Relaxed surfaces of As2S3 (Pmn21)

Miller indices refer to the conventional cell with roughly a = 11.5 Å, b = 5.5 Å, c = 4.3 Å. A slab's termination, or an adsorbate's site, needn't be the most stable one. Unless it was free, the lattice is the bulk crystal's, which may come from another functional.

A (010) slab (12 As and 18 S atoms), relaxed in r2SCAN+rVV10:
30
Lattice="4.3361 0 0 0 11.3078 0 0 0 27.181" pbc="T T F"
S 3.669 2.425 6.933
S 3.669 8.883 6.933
As 2.187 4.036 7.522
As 2.187 7.272 7.522
S 1.324 0 8.01
S 3.478 5.654 8.506
As 0.002 1.616 8.941
As 0.002 9.692 8.941
S 1.486 3.245 9.52
S 1.486 8.063 9.52
S 3.667 2.429 12.294
S 3.667 8.878 12.294
As 2.182 4.046 12.889
As 2.182 7.262 12.889
S 1.318 0 13.309
S 3.486 5.654 13.872
As 0.014 1.608 14.292
As 0.014 9.7 14.292
S 1.499 3.224 14.887
S 1.499 8.083 14.887
S 3.654 2.409 17.661
S 3.654 8.899 17.661
As 2.17 4.038 18.24
As 2.17 7.27 18.24
S 1.31 0 18.675
S 3.492 5.654 19.171
As 0.019 1.618 19.659
As 0.019 9.69 19.659
S 1.501 3.229 20.248
S 1.501 8.079 20.248
